Relaxed structures: I-42d CuBSe2(110) on Pm-3m BaSnO3(110)

2 cells of CuBSe2(110) on 3 of BaSnO3(110), with [1-10] along [1-11]; the film is strained by +4.7% and −4.2% in the plane and −0.9% along its normal. The learned potential PET-MAD placed the film on the substrate, for up to three pairs of terminations. DFT then relaxed up to 6 Å on each side of the interface, with the rest of the substrate held and the rest of the film rigid, and the same atoms of each slab alone.

The interface (20 B, 21 Ba, 20 Cu, 63 O, 40 Se and 21 Sn atoms), relaxed in r2SCAN+rVV10:
185
Lattice="4.1233 5.8312 0 -8.2465 5.8312 0 0 0 53.76" pbc="T T F"
O -6.184 4.471 7.315
O -2.061 4.47 7.315
O 2.063 4.471 7.315
Ba -4.122 5.684 8.323
Ba 0.001 5.684 8.323
Ba -4.122 11.515 8.323
O 0.001 2.621 8.467
O -4.122 8.452 8.467
O 0.001 8.452 8.467
Sn -2.06 2.974 8.564
Sn 2.063 2.974 8.564
Sn -2.06 8.805 8.564
O -6.185 7.136 9.762
O -2.061 7.136 9.762
O 2.062 7.136 9.762
O -2.065 4.23 10.135
O 2.058 4.23 10.135
O -2.065 10.061 10.135
O -0.001 0.017 11.394
Ba -0.002 2.889 11.445
Sn -6.185 5.826 11.398
O -4.124 5.848 11.394
Sn -2.062 5.826 11.398
O -0.001 5.848 11.394
Sn 2.061 5.826 11.398
Ba -4.126 8.72 11.445
Ba -0.003 8.72 11.445
O -2.062 1.458 12.867
O -6.185 4.373 12.867
O -2.062 4.373 12.867
O 2.062 4.373 12.867
O -6.185 7.289 12.867
O -2.062 7.289 12.867
Ba 0 0 14.325
O -4.123 2.916 14.325
Sn -2.062 2.916 14.325
O 0 2.916 14.325
Sn 2.062 2.916 14.325
Ba -4.123 5.831 14.325
Ba 0 5.831 14.325
O -4.123 8.747 14.325
Sn -2.062 8.747 14.325
O -2.062 1.458 15.783
O -6.185 4.373 15.783
O -2.062 4.373 15.783
O 2.062 4.373 15.783
O -6.185 7.289 15.783
O -2.062 7.289 15.783
O 0 0 17.24
Ba -4.123 2.916 17.24
Ba 0 2.916 17.24
Sn -6.185 5.831 17.24
O -4.123 5.831 17.24
Sn -2.062 5.831 17.24
O 0 5.831 17.24
Sn 2.062 5.831 17.24
Ba -4.123 8.747 17.24
O -2.062 1.458 18.698
O -6.185 4.373 18.698
O -2.062 4.373 18.698
O 2.062 4.373 18.698
O -6.185 7.289 18.698
O -2.062 7.289 18.698
Ba 0 0 20.156
O -4.123 2.916 20.156
Sn -2.062 2.916 20.156
O 0 2.916 20.156
Sn 2.062 2.916 20.156
Ba -4.123 5.831 20.156
Ba 0 5.831 20.156
O -4.123 8.747 20.156
Sn -2.062 8.747 20.156
O -2.062 1.458 21.614
O -6.185 4.373 21.614
O -2.062 4.373 21.614
O 2.062 4.373 21.614
O -6.185 7.289 21.614
O -2.062 7.289 21.614
Ba 0.002 8.743 22.996
Ba -0.002 2.897 23.077
Sn -6.197 5.838 23.051
O -4.13 5.847 23.091
Sn -2.063 5.816 23.081
Sn 2.064 5.811 23.084
O 0.002 5.862 23.121
Ba -4.139 8.745 23.065
O -4.128 11.64 23.061
O -2.029 4.267 24.419
O -2.087 10.204 24.456
O 2.025 4.337 24.556
O -6.228 7.222 24.623
O -2.139 7.144 24.69
O 2.182 7.121 24.655
O -0.02 8.535 25.66
Sn -2.117 2.882 25.916
O -4.098 8.734 25.929
Sn -2.032 8.808 25.901
Sn 2.043 2.941 26.036
Ba -4.216 5.862 25.974
O -0.04 2.87 26.062
Ba -8.156 5.797 26.085
Ba -0.003 5.781 26.063
O -2.227 4.6 27.099
O -5.87 4.287 27.339
O 2.127 4.699 27.449
B -2.388 4.176 28.391
Se -2.889 2.255 28.635
B 2.627 4.16 28.576
Se -5.776 7.96 28.702
Cu -4.76 3.846 28.886
Se -4.12 10.975 29.441
Se -1.917 5.552 29.636
Cu 0.426 1.683 29.685
Se -5.324 5.075 30.859
Se 0.957 5.161 30.911
Cu -5.194 7.368 31.178
Cu 1.064 7.444 31.2
Se -3.028 8.308 31.217
B -3.13 10.367 31.195
Se -0.942 2.592 31.334
B -0.953 4.723 31.268
Se -4.1 11.281 32.835
Cu -4.258 4.685 32.925
Se -2.053 5.471 32.884
B -0.042 1.693 33
Cu 1.949 4.674 32.959
B -2.155 7.533 32.96
Se -6.307 8.155 33.128
Se -0.149 8.167 33.117
Se -1.162 2.326 34.659
Se -3.224 8.157 34.659
Cu -1.117 4.659 34.828
B -5.208 7.553 34.828
B 0.977 7.553 34.828
Cu -3.179 10.49 34.828
Se -5.116 5.483 34.997
Se 1.068 5.483 34.997
Se -6.147 8.399 36.506
Se 0.038 8.399 36.506
Cu -0.085 1.745 36.677
B -4.179 4.639 36.678
B 2.006 4.639 36.678
Cu -2.146 7.577 36.677
Se -2.193 5.242 36.846
Se -4.254 11.073 36.846
Se -5.285 5.242 38.356
Se 0.9 5.242 38.356
B -1.084 4.638 38.525
Cu -5.24 7.575 38.525
Cu 0.944 7.575 38.525
B -3.146 10.469 38.525
Se -0.993 2.567 38.695
Se -3.055 8.398 38.695
Se -2.024 5.484 40.203
Se -4.086 11.315 40.203
B -0.055 1.724 40.375
Cu -4.208 4.661 40.374
Cu 1.977 4.661 40.374
B -2.117 7.555 40.375
Se -6.316 8.158 40.543
Se -0.131 8.158 40.543
Se -1.177 2.339 42.083
Se -3.239 8.17 42.083
Cu -1.097 4.688 42.213
B -5.222 7.542 42.211
B 0.963 7.542 42.211
Cu -3.159 10.519 42.213
Se -5.08 5.477 42.377
Se 1.105 5.477 42.377
Se -6.197 8.392 43.855
Se -0.013 8.392 43.855
B -4.078 4.629 44.059
B 2.107 4.629 44.059
Cu -0.279 1.996 44.327
Se -2.124 5.328 44.261
Cu -2.341 7.827 44.327
Se -4.185 11.159 44.261
B -0.828 4.219 45.389
B -2.89 10.05 45.389
Cu -4.922 7.363 45.469
Cu 1.263 7.363 45.469
Se -5.179 5.057 45.754
Se 1.006 5.057 45.754
Se -1.121 2.648 46.462
Se -3.183 8.48 46.462

The strained slab of I-42d CuBSe2(110) alone (20 B, 20 Cu and 40 Se atoms), relaxed in r2SCAN+rVV10:
80
Lattice="4.1233 5.8312 0 -8.2465 5.8312 0 0 0 32" pbc="T T F"
Se -6.298 8.47 7.122
Se -0.114 8.47 7.121
Se -2.121 5.027 7.853
Se -4.183 10.859 7.854
Cu 0.204 1.516 8.103
Cu -1.858 7.346 8.102
B -3.955 4.18 8.246
B 2.229 4.181 8.246
Cu -5.456 7.826 9.246
Cu 0.728 7.826 9.246
Se -5.256 5.32 9.345
Se 0.928 5.32 9.345
B -1.02 4.619 9.553
B -3.081 10.45 9.553
Se -1.062 2.543 9.741
Se -3.124 8.374 9.741
Se -2.021 5.452 11.23
Se -4.083 11.283 11.23
B -0.096 1.684 11.391
Cu -4.209 4.65 11.378
Cu 1.975 4.65 11.378
B -2.157 7.516 11.391
Se -6.353 8.137 11.512
Se -0.168 8.137 11.512
Se -1.183 2.308 13.059
Se -3.245 8.139 13.059
Cu -1.139 4.641 13.228
B -5.229 7.535 13.229
B 0.956 7.535 13.229
Cu -3.2 10.472 13.228
Se -5.138 5.465 13.398
Se 1.047 5.465 13.398
Se -6.169 8.382 14.906
Se 0.016 8.382 14.906
Cu -0.106 1.727 15.077
B -4.2 4.621 15.079
B 1.985 4.621 15.079
Cu -2.168 7.558 15.077
Se -2.214 5.224 15.246
Se -4.276 11.055 15.246
Se -5.307 5.224 16.757
Se 0.878 5.224 16.757
B -1.106 4.62 16.926
Cu -5.262 7.557 16.926
Cu 0.923 7.557 16.926
B -3.168 10.451 16.926
Se -1.015 2.549 17.095
Se -3.076 8.38 17.095
Se -2.045 5.466 18.604
Se -4.107 11.297 18.604
B -0.077 1.706 18.776
Cu -4.229 4.643 18.775
Cu 1.956 4.643 18.775
B -2.139 7.537 18.776
Se -6.337 8.14 18.943
Se -0.153 8.14 18.943
Se -1.198 2.321 20.484
Se -3.26 8.152 20.484
Cu -1.119 4.67 20.614
B -5.244 7.524 20.612
B 0.941 7.524 20.612
Cu -3.18 10.501 20.614
Se -5.102 5.459 20.778
Se 1.083 5.459 20.778
Se -6.219 8.373 22.256
Se -0.034 8.373 22.256
B -4.099 4.611 22.46
B 2.085 4.611 22.46
Cu -0.301 1.978 22.728
Se -2.145 5.31 22.662
Cu -2.362 7.809 22.728
Se -4.207 11.141 22.662
B -0.85 4.201 23.79
B -2.912 10.032 23.79
Cu -4.944 7.345 23.87
Cu 1.241 7.345 23.87
Se -5.2 5.039 24.154
Se 0.985 5.039 24.154
Se -1.142 2.631 24.863
Se -3.204 8.462 24.863
